Relaxed surfaces of Co2Te3O8 (C2/c)

Miller indices refer to the conventional cell with roughly a = 12.7 Å, b = 5.2 Å, c = 11.6 Å, beta = 98.9°. A slab's termination, or an adsorbate's site, needn't be the most stable one. Unless it was free, the lattice is the bulk crystal's, which may come from another functional.

A (111) slab with CO added as an adsorbate (CCo16O65Te24), relaxed in r2SCAN with the first 54 atoms held:
106
Lattice="12.6839 0 0 -0.2741 13.7574 0 0 0 22.0763" pbc="T T F"
Te 4.879 5.304 5.864
O 6.177 6.852 5.907
Te 4.742 12.182 5.864
O 6.04 13.731 5.907
O 3.438 3.597 5.98
O 3.301 10.476 5.98
O 3.424 6.466 6.129
O 3.287 13.345 6.129
Co 3.63 1.52 6.258
Co 3.493 8.399 6.258
O 11.678 1.417 6.39
O 11.541 8.296 6.39
O 7.867 2.101 6.523
O 7.73 8.98 6.523
O 1.751 1.922 6.758
O 1.614 8.801 6.758
Co 9.852 1.662 6.885
Co 9.715 8.541 6.885
Te 1.816 3.825 7.053
Te 1.679 10.704 7.053
O 5.108 1.91 7.424
O 4.971 8.789 7.424
Te 6.741 0.933 7.528
Te 6.604 7.812 7.528
O 5.368 4.924 7.636
O 5.231 11.803 7.637
Te 8.033 4.103 7.703
O 9.078 6.851 7.681
Te 7.895 10.982 7.703
O 8.941 13.73 7.681
O 9.799 3.432 7.754
O 9.662 10.311 7.754
Te 0.021 1.142 7.919
Te -0.116 8.021 7.919
O 0.181 3.033 8.436
O 0.044 9.912 8.436
O 2.784 3.807 8.663
O 2.647 10.685 8.663
Co 4.83 3.387 8.787
Co 4.693 10.266 8.787
O 7.166 2.877 8.904
O 7.029 9.755 8.904
O 11.085 1.341 9.074
O 10.948 8.22 9.074
Co 11.03 3.528 9.348
Co 10.893 10.407 9.348
O 8.29 5.057 9.403
O 11.075 5.528 9.394
O 8.153 11.935 9.403
O 10.938 12.407 9.394
Te 9.604 6.677 9.495
Te 9.467 13.556 9.495
Te 2.943 0.202 10.082
Te 2.806 7.08 10.082
O 1.48 1.359 10.189
O 4.272 1.823 10.174
Co 1.518 3.356 10.232
O 1.328 8.224 10.193
O 4.106 8.691 10.17
Co 1.378 10.225 10.224
O 1.433 5.54 10.487
O 1.319 12.422 10.498
O 5.427 3.994 10.697
O 5.23 10.865 10.663
Co 7.725 3.471 10.802
Co 7.567 10.383 10.775
O 9.752 3.044 10.895
O 9.622 9.945 10.906
O 12.353 3.845 11.147
O 12.225 10.724 11.134
Te 12.531 5.72 11.658
Te 12.38 12.621 11.656
O 2.78 3.469 11.806
O 2.593 10.32 11.816
O 3.466 0.027 11.895
O 7.146 1.929 11.942
Te 4.535 2.76 11.875
O 3.34 6.885 11.888
Te 4.363 9.65 11.876
O 6.985 8.894 11.951
Te 5.654 12.814 12.039
Te 5.879 5.914 12.092
O 7.29 11.841 12.137
O 7.522 4.939 12.22
Te 10.693 3.022 12.522
Te 10.614 9.928 12.498
Co 2.722 5.213 12.708
Co 2.549 12.089 12.684
O 10.685 4.917 12.836
O 10.662 11.83 12.803
O 4.527 11.626 13.034
O 4.722 4.782 13.094
O 0.878 5.443 13.184
O 0.724 12.34 13.182
O 9.047 7.432 13.267
Co 8.77 12.208 13.311
O 9.09 0.349 13.451
Co 8.896 5.504 13.482
O 9.089 3.079 13.598
O 8.979 10.177 13.585
Te 7.659 1.542 13.718
O 6.356 6.889 13.694
Te 7.572 8.525 13.689
O 6.05 13.751 13.659
C 8.562 5.12 15.313
O 8.326 4.842 16.385

A (111) slab with CO added as an adsorbate (CCo16O65Te24), relaxed in HSE06+D4 with the first 54 atoms held:
106
Lattice="12.6839 0 0 -0.2741 13.7574 0 0 0 22.0763" pbc="T T F"
Te 4.879 5.304 5.864
O 6.177 6.852 5.907
Te 4.742 12.182 5.864
O 6.04 13.731 5.907
O 3.438 3.597 5.98
O 3.301 10.476 5.98
O 3.424 6.466 6.129
O 3.287 13.345 6.129
Co 3.63 1.52 6.258
Co 3.493 8.399 6.258
O 11.678 1.417 6.39
O 11.541 8.296 6.39
O 7.867 2.101 6.523
O 7.73 8.98 6.523
O 1.751 1.922 6.758
O 1.614 8.801 6.758
Co 9.852 1.662 6.885
Co 9.715 8.541 6.885
Te 1.816 3.825 7.053
Te 1.679 10.704 7.053
O 5.108 1.91 7.424
O 4.971 8.789 7.424
Te 6.741 0.933 7.528
Te 6.604 7.812 7.528
O 5.368 4.924 7.636
O 5.231 11.803 7.637
Te 8.033 4.103 7.703
O 9.078 6.851 7.681
Te 7.895 10.982 7.703
O 8.941 13.73 7.681
O 9.799 3.432 7.754
O 9.662 10.311 7.754
Te 0.021 1.142 7.919
Te -0.116 8.021 7.919
O 0.181 3.033 8.436
O 0.044 9.912 8.436
O 2.784 3.807 8.663
O 2.647 10.685 8.663
Co 4.83 3.387 8.787
Co 4.693 10.266 8.787
O 7.166 2.877 8.904
O 7.029 9.755 8.904
O 11.085 1.341 9.074
O 10.948 8.22 9.074
Co 11.03 3.528 9.348
Co 10.893 10.407 9.348
O 8.29 5.057 9.403
O 11.075 5.528 9.394
O 8.153 11.935 9.403
O 10.938 12.407 9.394
Te 9.604 6.677 9.495
Te 9.467 13.556 9.495
Te 2.943 0.202 10.082
Te 2.806 7.08 10.082
O 1.482 1.339 10.168
O 4.253 1.818 10.177
Co 1.521 3.345 10.234
O 1.332 8.206 10.171
O 4.09 8.688 10.173
Co 1.381 10.214 10.225
O 1.44 5.548 10.48
O 1.321 12.43 10.486
O 5.391 4.004 10.694
O 5.21 10.872 10.667
Co 7.739 3.455 10.789
Co 7.574 10.373 10.767
O 9.766 3.03 10.902
O 9.629 9.93 10.908
O 12.229 10.724 11.14
O 12.362 3.844 11.154
Te 12.544 5.706 11.636
Te 12.393 12.603 11.628
O 2.785 3.456 11.817
O 2.605 10.314 11.82
O 3.464 0.03 11.877
O 7.155 1.896 11.906
Te 4.527 2.764 11.851
O 3.34 6.89 11.87
O 6.98 8.863 11.919
Te 4.36 9.651 11.853
Te 5.654 12.799 12.029
Te 5.874 5.899 12.072
O 7.278 11.844 12.125
O 7.498 4.935 12.175
Te 10.692 3.033 12.516
Te 10.597 9.937 12.493
Co 2.73 5.216 12.713
Co 2.557 12.092 12.692
O 10.708 4.911 12.813
O 10.654 11.824 12.77
O 4.544 11.624 13.027
O 4.741 4.773 13.081
O 0.874 5.456 13.164
O 0.716 12.35 13.158
O 9.058 7.458 13.268
Co 8.769 12.225 13.295
Co 8.905 5.514 13.401
O 9.089 0.374 13.454
O 9.084 3.089 13.57
Te 7.568 8.518 13.644
O 8.964 10.167 13.554
O 6.067 13.753 13.628
Te 7.652 1.543 13.671
O 6.389 6.869 13.657
C 8.523 5.051 15.32
O 8.271 4.703 16.354
